Relaxed structures: Fm-3m LaTe(100) on I4/mmm TiAl3(101)

6 cells of LaTe(100) on 7 of TiAl3(101), with [01-1] along [10-1]; the film is strained by +2.4% and −2.6% in the plane and +0.2% along its normal. The learned potential PET-MAD placed the film on the substrate, for up to three pairs of terminations. DFT then relaxed up to 6 Å on each side of the interface, with the rest of the substrate held and the rest of the film rigid, and the same atoms of each slab alone.

The interface (84 Al, 24 La, 24 Te and 28 Ti atoms), relaxed in r2SCAN+rVV10:
160
Lattice="0 9.3611 0 -13.3547 4.6806 0 0 0 38.4" pbc="T T F"
Al -0.001 0.334 6.502
Al -9.54 5.015 6.502
Al -5.724 5.015 6.502
Al -1.909 5.015 6.502
Al -11.448 9.695 6.502
Al -7.632 9.695 6.502
Al -3.817 9.695 6.502
Ti -7.633 3.157 7.291
Ti -3.817 3.157 7.291
Ti -0.002 3.157 7.291
Ti -9.541 7.838 7.291
Ti -5.725 7.838 7.291
Ti -1.91 7.838 7.291
Ti -11.449 12.518 7.291
Al -1.907 1.221 8.113
Al -11.447 5.902 8.113
Al -7.631 5.902 8.113
Al -3.815 5.902 8.113
Al 0 5.902 8.113
Al -9.539 10.582 8.113
Al -5.723 10.582 8.113
Al -9.539 3.916 9.047
Al -5.723 3.916 9.047
Al -1.908 3.916 9.047
Al -11.447 8.596 9.047
Al -7.631 8.596 9.047
Al -3.816 8.596 9.047
Al 0 8.596 9.047
Al -3.818 1.968 9.886
Al -0.003 1.968 9.886
Al -9.541 6.649 9.886
Al -5.726 6.649 9.886
Al -1.91 6.649 9.886
Al -11.449 11.329 9.886
Al -7.634 11.329 9.886
Ti -11.447 4.698 10.766
Ti -7.631 4.698 10.766
Ti -3.816 4.698 10.766
Ti 0 4.698 10.766
Ti -9.539 9.378 10.766
Ti -5.724 9.378 10.766
Ti -1.908 9.378 10.766
Al -5.723 2.744 11.623
Al -1.908 2.744 11.623
Al -11.447 7.424 11.623
Al -7.631 7.424 11.623
Al -3.816 7.424 11.623
Al 0 7.424 11.623
Al -9.539 12.105 11.623
Al 0 0.792 12.494
Al -9.539 5.473 12.494
Al -5.723 5.473 12.494
Al -1.908 5.473 12.494
Al -11.447 10.153 12.494
Al -7.631 10.153 12.494
Al -3.816 10.153 12.494
Al -7.631 3.522 13.366
Al -3.816 3.521 13.366
Al 0 3.522 13.366
Al -9.539 8.202 13.366
Al -5.723 8.202 13.366
Al -1.908 8.202 13.366
Al -11.447 12.883 13.366
Ti -1.911 1.577 14.243
Ti -7.625 6.25 14.233
Ti -11.438 6.256 14.23
Ti -3.822 6.25 14.233
Ti -0.009 6.256 14.229
Ti -9.535 10.938 14.243
Ti -5.723 10.938 14.258
Al -9.529 4.297 15.104
Al -5.723 4.295 15.114
Al -1.919 4.298 15.103
Al -11.443 8.985 15.098
Al -7.626 8.983 15.116
Al -3.82 8.984 15.116
Al -0.004 8.984 15.098
Al -3.81 2.369 16.026
Al -13.346 7.061 15.969
Al -9.524 7.066 15.968
Al -5.723 7.074 15.987
Al -1.923 7.067 15.967
Al -11.456 11.742 15.968
Al -7.637 11.732 16.025
Al -11.446 5.09 16.794
Al -7.626 5.089 16.829
Al -3.819 5.088 16.83
Al -0.002 5.091 16.793
Al -9.536 9.775 16.817
Al -5.723 9.786 16.842
Al -1.91 9.776 16.819
Ti -11.43 7.825 17.726
Ti -0.014 7.822 17.725
Ti -5.723 3.134 17.824
Ti -1.859 3.136 17.803
Ti -7.645 7.816 17.793
Ti -3.801 7.819 17.792
Ti -9.586 12.494 17.804
Al -9.544 5.916 18.483
Al -5.721 5.915 18.5
Al -1.906 5.919 18.484
Al -13.308 5.972 18.511
Al -11.493 10.65 18.508
Al -7.653 10.681 18.634
Al -3.789 10.682 18.637
Al -11.49 4.324 19.381
Al -7.657 4.264 19.419
Al -3.789 4.258 19.421
Al -13.316 9.012 19.38
Al -9.576 9.079 19.361
Al -5.723 9.074 19.37
Al -1.865 9.074 19.363
La -5.733 2.049 21.533
La -1.345 2.046 21.514
La -10.165 6.851 21.536
La -1.294 6.852 21.536
La -10.121 11.407 21.515
La -5.73 6.861 21.579
Te -12.354 4.429 22.184
Te -7.942 4.446 22.203
Te -3.521 4.445 22.203
Te -12.463 9.104 22.184
Te -7.942 9.117 22.277
Te -3.523 9.12 22.277
Te -5.731 2.091 25.213
Te -1.276 2.083 25.192
Te -10.182 6.76 25.195
Te -5.731 6.753 25.219
Te -1.279 6.759 25.195
Te -10.186 11.444 25.191
La -12.399 4.421 25.392
La -7.957 4.417 25.413
La -3.505 4.416 25.413
La -12.417 9.1 25.392
La -7.96 9.107 25.402
La -3.502 9.106 25.402
Te -12.408 4.423 28.51
Te -7.956 4.423 28.51
Te -3.505 4.423 28.51
Te -12.408 9.103 28.51
Te -7.956 9.103 28.51
Te -3.505 9.103 28.51
La -5.732 2.082 28.654
La -1.28 2.082 28.654
La -10.183 6.762 28.654
La -5.732 6.762 28.654
La -1.28 6.762 28.654
La -10.183 11.443 28.654
La -12.403 4.415 31.585
La -7.951 4.415 31.585
La -3.5 4.415 31.585
La -12.403 9.095 31.585
La -7.951 9.095 31.585
La -3.5 9.095 31.585
Te -5.726 2.072 31.989
Te -1.274 2.072 31.989
Te -10.177 6.753 31.989
Te -5.726 6.753 31.989
Te -1.274 6.753 31.989
Te -10.177 11.434 31.989

The strained slab of Fm-3m LaTe(100) alone (24 La and 24 Te atoms), relaxed in r2SCAN+rVV10:
48
Lattice="0 9.3611 0 -13.3547 4.6806 0 0 0 24" pbc="T T F"
Te -12.41 4.42 6.976
Te -7.959 4.42 6.976
Te -3.507 4.42 6.976
Te -12.41 9.101 6.976
Te -7.959 9.101 6.976
Te -3.507 9.101 6.976
La -5.732 2.082 7.404
La -1.281 2.082 7.404
La -10.184 6.763 7.404
La -5.732 6.762 7.404
La -1.281 6.763 7.404
La -10.184 11.443 7.404
La -12.412 4.426 10.294
La -7.96 4.426 10.294
La -3.508 4.426 10.294
La -12.412 9.107 10.294
La -7.96 9.107 10.294
La -3.508 9.107 10.294
Te -5.733 2.086 10.503
Te -1.281 2.086 10.503
Te -10.184 6.767 10.503
Te -5.733 6.767 10.503
Te -1.281 6.767 10.503
Te -10.184 11.447 10.503
Te -12.408 4.43 13.544
Te -7.957 4.43 13.544
Te -3.505 4.43 13.544
Te -12.408 9.111 13.544
Te -7.957 9.111 13.544
Te -3.505 9.111 13.544
La -5.732 2.09 13.688
La -1.281 2.09 13.688
La -10.184 6.77 13.688
La -5.732 6.77 13.688
La -1.281 6.77 13.688
La -10.184 11.451 13.688
La -12.403 4.423 16.62
La -7.952 4.423 16.62
La -3.5 4.423 16.62
La -12.403 9.103 16.62
La -7.952 9.103 16.62
La -3.5 9.103 16.62
Te -5.726 2.08 17.024
Te -1.275 2.08 17.024
Te -10.178 6.761 17.024
Te -5.726 6.761 17.024
Te -1.275 6.761 17.024
Te -10.178 11.441 17.024

The interface (84 Al, 24 La, 24 Te and 28 Ti atoms), relaxed in r2SCAN+rVV10:
160
Lattice="0 9.3611 0 -13.3547 4.6806 0 0 0 38.4" pbc="T T F"
Al -9.543 3.541 6.528
Al -5.727 3.541 6.528
Al -1.911 3.541 6.528
Al -11.45 8.221 6.528
Al -7.635 8.221 6.528
Al -3.819 8.221 6.528
Al -0.004 8.221 6.528
Al -3.819 1.861 7.271
Al -0.003 1.861 7.271
Al -9.542 6.541 7.271
Al -5.726 6.541 7.271
Al -1.911 6.541 7.271
Al -11.45 11.222 7.271
Al -7.634 11.222 7.271
Ti -11.449 4.689 8.108
Ti -7.633 4.689 8.108
Ti -3.818 4.689 8.108
Ti -0.002 4.689 8.108
Ti -9.541 9.369 8.108
Ti -5.726 9.369 8.108
Ti -1.91 9.369 8.108
Al -5.726 2.728 9.037
Al -1.91 2.728 9.037
Al -11.45 7.408 9.037
Al -7.634 7.408 9.037
Al -3.818 7.408 9.037
Al -0.003 7.408 9.037
Al -9.542 12.089 9.037
Al -0.002 0.776 9.878
Al -9.541 5.457 9.878
Al -5.725 5.457 9.878
Al -1.909 5.456 9.878
Al -11.448 10.137 9.878
Al -7.633 10.137 9.878
Al -3.817 10.137 9.878
Al -7.634 3.524 10.74
Al -3.818 3.524 10.74
Al -0.003 3.524 10.74
Al -9.542 8.204 10.74
Al -5.726 8.204 10.74
Al -1.91 8.204 10.74
Al -11.45 12.885 10.74
Ti -1.908 1.57 11.603
Ti -11.447 6.251 11.603
Ti -7.631 6.251 11.603
Ti -3.816 6.251 11.603
Ti 0 6.251 11.603
Ti -9.539 10.931 11.603
Ti -5.723 10.931 11.603
Al -9.539 4.299 12.474
Al -5.723 4.299 12.474
Al -1.908 4.299 12.474
Al -11.447 8.98 12.474
Al -7.631 8.98 12.474
Al -3.816 8.98 12.474
Al 0 8.98 12.474
Al -3.816 2.348 13.345
Al 0 2.348 13.345
Al -9.539 7.028 13.345
Al -5.723 7.028 13.345
Al -1.908 7.028 13.345
Al -11.447 11.709 13.345
Al -7.631 11.709 13.345
Al -11.452 5.08 14.211
Al -7.621 5.082 14.21
Al -3.805 5.081 14.217
Al -0.01 5.08 14.217
Al -9.549 9.761 14.21
Al -5.718 9.76 14.21
Al -1.908 9.758 14.22
Ti -5.724 3.13 15.071
Ti -1.907 3.124 15.073
Ti -11.444 7.81 15.07
Ti -7.619 7.814 15.066
Ti -3.803 7.808 15.099
Ti -0.009 7.808 15.102
Ti -9.549 12.494 15.067
Al -9.539 5.857 15.938
Al -7.635 10.537 15.938
Al -0.001 1.181 15.972
Al -5.706 5.857 15.963
Al -1.908 5.856 16
Al -11.467 10.536 15.965
Al -3.814 10.541 15.97
Al -7.633 3.892 16.805
Al -3.811 3.897 16.828
Al -0.003 3.897 16.828
Al -9.538 8.572 16.806
Al -5.722 8.572 16.821
Al -11.447 13.252 16.825
Al -1.907 8.561 16.872
Al -1.908 1.94 17.711
Al -11.405 6.626 17.697
Al -7.604 6.599 17.673
Al -9.564 11.276 17.676
Al -5.763 11.306 17.694
Al -3.817 6.566 17.802
Al -0.001 6.566 17.811
Ti -9.533 4.67 18.529
Ti -7.63 9.351 18.526
Ti -5.761 4.649 18.567
Ti -1.907 4.646 18.618
Ti -11.408 9.331 18.574
Ti -3.845 9.326 18.573
Ti -13.324 14.007 18.576
Al -3.854 2.683 19.324
Al -13.312 7.36 19.323
Al -7.707 2.717 19.374
Al -9.452 7.395 19.375
Al -5.789 7.448 19.452
Al -1.91 7.498 19.529
Al -11.37 12.135 19.463
La -4.066 5.456 21.407
La -13.132 10.14 21.399
La -8.541 5.241 21.636
La -8.69 9.945 21.612
La -13.051 5.149 21.714
La -4.165 9.829 21.708
Te -6.295 2.954 22.144
Te -1.927 2.98 22.052
Te -10.913 7.633 22.13
Te -6.423 7.607 22.347
Te -1.927 7.621 22.447
Te -10.804 12.284 22.368
Te -13.06 5.331 25.275
Te -8.607 5.318 25.269
Te -4.151 5.313 25.281
Te -13.059 9.993 25.282
Te -8.603 9.999 25.264
Te -4.151 10.011 25.272
La -6.39 2.985 25.395
La -1.929 2.992 25.363
La -10.821 7.666 25.389
La -6.362 7.659 25.48
La -1.927 7.661 25.528
La -10.848 12.342 25.489
Te -6.379 2.968 28.569
Te -1.927 2.968 28.569
Te -10.83 7.648 28.569
Te -6.379 7.648 28.569
Te -1.927 7.648 28.569
Te -10.83 12.329 28.569
La -13.057 5.308 28.714
La -8.606 5.308 28.714
La -4.154 5.308 28.714
La -13.057 9.988 28.714
La -8.606 9.988 28.714
La -4.154 9.988 28.714
La -6.374 2.96 31.645
La -1.922 2.96 31.645
La -10.825 7.641 31.645
La -6.374 7.641 31.645
La -1.922 7.641 31.645
La -10.825 12.321 31.645
Te -13.051 5.298 32.049
Te -8.6 5.298 32.049
Te -4.148 5.298 32.049
Te -13.051 9.979 32.049
Te -8.6 9.979 32.049
Te -4.148 9.979 32.049
